Relaxed structures: Fm-3m NbN(100) on Fm-3m Ar(111)

6 cells of NbN(100) on 5 of Ar(111), with [01-1] along [1-21]; the film is strained by +1.8% and −2.1% in the plane and +0.3% along its normal. The learned potential PET-MAD placed the film on the substrate, for up to three pairs of terminations. DFT then relaxed up to 6 Å on each side of the interface, with the rest of the substrate held and the rest of the film rigid, and the same atoms of each slab alone.

The interface (35 Ar, 36 N and 36 Nb atoms), relaxed in r2SCAN+rVV10:
107
Lattice="0 6.3399 0 -9.1508 -3.1699 0 0 0 48" pbc="T T F"
Ar -7.355 -0.013 7.229
Ar -3.694 -0.013 7.229
Ar -5.524 3.157 7.229
Ar -1.864 3.157 7.229
Ar -0.034 6.327 7.229
Ar -7.363 -2.132 10.317
Ar -5.533 1.038 10.317
Ar -1.873 1.038 10.317
Ar -3.703 4.208 10.317
Ar -0.043 4.208 10.317
Ar -5.49 -1.057 13.457
Ar -7.321 2.113 13.457
Ar -3.66 2.113 13.457
Ar 0 2.113 13.457
Ar -1.83 5.283 13.457
Ar -7.321 0 16.446
Ar -3.66 0 16.446
Ar 0 0 16.446
Ar -5.49 3.17 16.446
Ar -1.83 3.17 16.446
Ar -7.321 -2.113 19.434
Ar -5.49 1.057 19.434
Ar -1.83 1.057 19.434
Ar -3.66 4.227 19.434
Ar 0 4.227 19.434
Ar -9.127 -1.428 22.498
Ar -7.353 1.748 22.514
Ar -3.689 1.74 22.486
Ar -5.498 -1.417 22.583
Ar -1.848 4.935 22.564
Ar -5.529 2.502 25.52
Ar -1.802 2.489 25.51
Ar -7.276 -0.668 25.653
Ar -3.67 -0.681 25.712
Ar -0.062 5.656 25.668
N -8.222 -2.418 28.719
N -5.174 0.746 28.718
N -8.255 0.768 28.729
N -2.154 0.763 28.724
N -5.204 3.933 28.727
N -2.123 3.915 28.724
Nb -3.653 -0.859 29.041
Nb -6.713 -0.795 29.05
Nb -6.703 2.324 29.044
Nb -0.605 2.321 29.044
Nb -0.609 5.546 29.05
Nb -3.663 2.361 29.053
Nb -8.377 -2.489 31.021
Nb -8.113 0.708 31.035
Nb -5.327 0.683 31.021
Nb -2.013 0.71 31.033
Nb -5.063 3.883 31.034
Nb -2.277 3.856 31.022
N -6.725 -1.024 31.122
N -3.661 -0.753 31.118
N -3.675 2.148 31.121
N -6.711 2.415 31.117
N -0.611 2.415 31.117
N -0.626 5.316 31.123
N -8.227 -2.547 33.246
N -5.176 0.623 33.246
N -8.237 0.888 33.245
N -2.136 0.889 33.243
N -2.126 3.794 33.247
N -5.186 4.058 33.245
Nb -6.85 -0.825 33.341
Nb -3.506 -0.825 33.343
Nb -6.557 2.342 33.341
Nb -3.8 2.346 33.34
Nb -0.456 2.342 33.341
Nb -0.75 5.516 33.341
Nb -8.222 -2.515 35.474
N -6.697 -0.93 35.474
N -3.646 -0.93 35.474
Nb -8.222 0.655 35.474
Nb -5.171 0.655 35.474
Nb -2.121 0.655 35.474
N -6.697 2.24 35.474
N -3.646 2.24 35.474
N -0.596 2.24 35.474
Nb -5.171 3.825 35.474
Nb -2.121 3.825 35.474
N -0.596 5.41 35.474
N -8.221 -2.512 37.639
N -8.221 0.658 37.639
N -5.17 0.657 37.639
N -2.12 0.657 37.639
N -5.17 3.827 37.639
N -2.12 3.827 37.639
Nb -6.696 -0.928 37.829
Nb -3.646 -0.928 37.829
Nb -6.696 2.242 37.829
Nb -3.646 2.242 37.829
Nb -0.595 2.242 37.829
Nb -0.595 5.412 37.829
Nb -8.214 -2.515 39.752
Nb -8.214 0.655 39.752
Nb -5.164 0.655 39.752
Nb -2.114 0.655 39.752
Nb -5.164 3.825 39.752
Nb -2.114 3.825 39.752
N -6.688 -0.929 40.026
N -3.638 -0.929 40.026
N -6.688 2.241 40.026
N -3.638 2.241 40.026
N -0.588 2.241 40.026
N -0.588 5.411 40.026

The strained slab of Fm-3m NbN(100) alone (36 N and 36 Nb atoms), relaxed in r2SCAN+rVV10:
72
Lattice="0 6.3399 0 -9.1508 -3.1699 0 0 0 25.6" pbc="T T F"
N -8.161 -2.521 7.142
N -5.111 0.649 7.141
N -8.19 0.664 7.149
N -2.09 0.664 7.15
N -5.14 3.834 7.149
N -2.061 3.818 7.141
Nb -3.591 -0.95 7.465
Nb -6.649 -0.901 7.472
Nb -6.641 2.22 7.465
Nb -0.541 2.219 7.465
Nb -3.599 2.269 7.472
Nb -0.548 5.438 7.472
Nb -8.312 -2.587 9.445
Nb -5.262 0.583 9.445
Nb -2.212 3.753 9.445
N -6.662 -1.121 9.543
N -3.596 -0.856 9.539
Nb -8.049 0.611 9.46
Nb -1.949 0.611 9.461
N -3.611 2.049 9.543
N -6.647 2.314 9.539
N -0.546 2.315 9.539
Nb -4.999 3.781 9.46
N -0.561 5.219 9.543
N -8.157 -2.632 11.669
N -5.107 0.538 11.669
N -8.167 0.797 11.665
N -2.067 0.797 11.665
N -2.057 3.708 11.669
N -5.117 3.967 11.665
Nb -6.781 -0.911 11.763
Nb -3.436 -0.915 11.765
Nb -6.486 2.255 11.765
Nb -3.73 2.259 11.763
Nb -0.386 2.256 11.765
Nb -0.68 5.429 11.763
Nb -8.153 -2.648 13.892
N -6.627 -1.063 13.892
N -3.577 -1.063 13.892
Nb -8.153 0.522 13.892
Nb -5.102 0.522 13.892
Nb -2.052 0.522 13.892
N -6.627 2.107 13.892
N -3.577 2.107 13.892
N -0.527 2.107 13.892
Nb -5.102 3.692 13.892
Nb -2.052 3.692 13.892
N -0.527 5.277 13.892
N -8.152 -2.645 16.058
N -8.152 0.525 16.058
N -5.101 0.525 16.058
N -2.051 0.525 16.058
N -5.101 3.695 16.058
N -2.051 3.695 16.058
Nb -6.627 -1.06 16.248
Nb -3.577 -1.06 16.248
Nb -6.627 2.11 16.248
Nb -3.577 2.11 16.248
Nb -0.526 2.11 16.248
Nb -0.526 5.279 16.248
Nb -8.145 -2.648 18.171
Nb -8.145 0.522 18.171
Nb -5.095 0.522 18.171
Nb -2.045 0.522 18.171
Nb -5.095 3.692 18.171
Nb -2.045 3.692 18.171
N -6.619 -1.061 18.445
N -3.569 -1.061 18.445
N -6.619 2.108 18.445
N -3.569 2.108 18.445
N -0.518 2.108 18.445
N -0.518 5.278 18.445
